Relaxed structures: Ti3N

One point defect at a time was put into Ti3N: Ti vacancy; Ti interstitial. The perfect cell has 32 atoms. Its lattice was held, and the atoms relaxed.

Ti3N (R-3c), relaxed in PBEsol:
{"group": "R-3c", "cell": {"a": 5.086, "c": 14.382}, "sites": [["N", "6b", 0, 0, 0], ["Ti", "18e", 0, 0.3448, 0.25]]}

A neutral Ti vacancy in Ti3N (R-3c), 32-atom cell, relaxed in r2SCAN:
{"group": "C2", "cell": {"a": 11.328, "b": 10.264, "c": 7.643, "beta": 97.62}, "sites": [["N", "4c", 0.0002, 0.004, 0.2496], ["N", "4c", 0.0019, 0.4992, 0.2515], ["N", "4c", 0.2413, 0.7446, 0.7409], ["N", "4c", 0.2493, 0.7527, 0.247], ["Ti", "2a", 0, 0.4119, 0], ["Ti", "2a", 0, 0.9236, 0], ["Ti", "2b", 0, 0.0818, 0.5], ["Ti", "4c", 0.0831, 0.8421, 0.6715], ["Ti", "4c", 0.0851, 0.6613, 0.176], ["Ti", "4c", 0.0883, 0.3411, 0.6759], ["Ti", "4c", 0.0903, 0.1636, 0.1743], ["Ti", "4c", 0.1618, 0.5805, 0.8306], ["Ti", "4c", 0.1638, 0.9145, 0.3277], ["Ti", "4c", 0.1649, 0.4137, 0.3242], ["Ti", "4c", 0.1652, 0.0877, 0.8275], ["Ti", "4c", 0.2466, 0.1743, 0.5052], ["Ti", "4c", 0.2468, 0.8232, 0.9964]]}

A neutral Ti vacancy in Ti3N (R-3c), 32-atom cell, relaxed in PBEsol:
{"group": "C2", "cell": {"a": 11.244, "b": 10.173, "c": 7.581, "beta": 97.73}, "sites": [["N", "4c", 0.0002, 0.0034, 0.2496], ["N", "4c", 0.0024, 0.4996, 0.2534], ["N", "4c", 0.243, 0.7458, 0.7426], ["N", "4c", 0.2496, 0.7523, 0.2473], ["Ti", "2a", 0, 0.4128, 0], ["Ti", "2a", 0, 0.9224, 0], ["Ti", "2b", 0, 0.0819, 0.5], ["Ti", "4c", 0.0832, 0.8409, 0.6703], ["Ti", "4c", 0.0848, 0.6619, 0.1755], ["Ti", "4c", 0.0874, 0.3402, 0.6758], ["Ti", "4c", 0.0894, 0.164, 0.1735], ["Ti", "4c", 0.1613, 0.5814, 0.8283], ["Ti", "4c", 0.1643, 0.915, 0.3283], ["Ti", "4c", 0.1649, 0.4137, 0.3258], ["Ti", "4c", 0.1655, 0.0867, 0.8284], ["Ti", "4c", 0.247, 0.8245, 0.9964], ["Ti", "4c", 0.2472, 0.1734, 0.5045]]}

A neutral Ti interstitial in Ti3N (R-3c), 32-atom cell, relaxed in r2SCAN (doubtful: the result may have an error that comes from the set-up or the analysis):
33
Lattice="5.1321 -2.963 4.8271 0 5.926 4.8271 -5.1321 -2.963 4.8271" pbc="T T T"
Ti 0.437 -0.279 2.373
Ti -1.847 -0.146 3.682
Ti 0.913 1.764 3.698
Ti 1.174 -1.787 3.887
N -2.546 1.42 4.793
N -5.072 -2.95 4.894
Ti -3.036 -2.689 5.674
Ti -1.022 4.36 5.806
Ti 4.299 -1.406 5.924
Ti -0.614 -1.508 5.987
Ti -3.49 0.082 6.044
Ti 1.702 0.119 5.968
Ti -0.88 1.372 5.982
Ti 1.758 -3.066 6.074
Ti 1.793 3.04 6.052
N -2.663 -4.277 7.154
N 0.045 -0.004 7.215
N -2.582 4.339 7.191
Ti -1.498 3.002 8.349
Ti 0.87 -4.492 8.375
Ti -1.792 -2.873 8.358
Ti 0.903 -1.451 8.421
Ti 3.434 -0.122 8.395
Ti -1.644 0.006 8.397
Ti 0.937 1.397 8.427
Ti -4.347 1.537 8.414
Ti 3.521 3.07 8.365
N -2.533 -1.405 9.633
N 0.078 2.817 9.673
Ti -0.875 -1.455 10.82
Ti 1.766 -0.074 10.813
Ti -0.861 1.539 10.871
N -0.041 -2.892 12.025

A neutral Ti interstitial in Ti3N (R-3c), 32-atom cell, relaxed in PBEsol (doubtful: the result may have an error that comes from the set-up or the analysis):
33
Lattice="5.0864 -2.9366 4.7939 0 5.8732 4.7939 -5.0864 -2.9366 4.7939" pbc="T T T"
Ti 0.436 -0.286 2.332
Ti -1.815 -0.145 3.662
Ti 0.89 1.733 3.677
Ti 1.172 -1.758 3.874
N -5.027 -2.923 4.848
N -2.53 1.406 4.765
Ti -3.002 -2.688 5.612
Ti -1.025 4.315 5.745
Ti 4.257 -1.385 5.872
Ti 1.687 0.119 5.941
Ti -0.869 1.369 5.947
Ti 1.748 -3.021 6.041
Ti -0.617 -1.486 5.951
Ti -3.442 0.058 6.004
Ti 1.756 3.013 6.011
N -2.634 -4.24 7.101
N -2.554 4.304 7.141
N 0.042 0.003 7.179
Ti 0.861 -4.45 8.316
Ti -1.781 -2.836 8.299
Ti 3.395 -0.129 8.328
Ti -4.305 1.517 8.345
Ti -1.468 2.979 8.281
Ti 3.489 3.047 8.299
Ti 0.883 -1.449 8.37
Ti -1.637 0.026 8.353
Ti 0.947 1.386 8.383
N -2.516 -1.386 9.572
N 0.078 2.795 9.619
Ti -0.868 -1.44 10.747
Ti 1.741 -0.077 10.746
Ti -0.847 1.511 10.8
N -0.038 -2.873 11.937
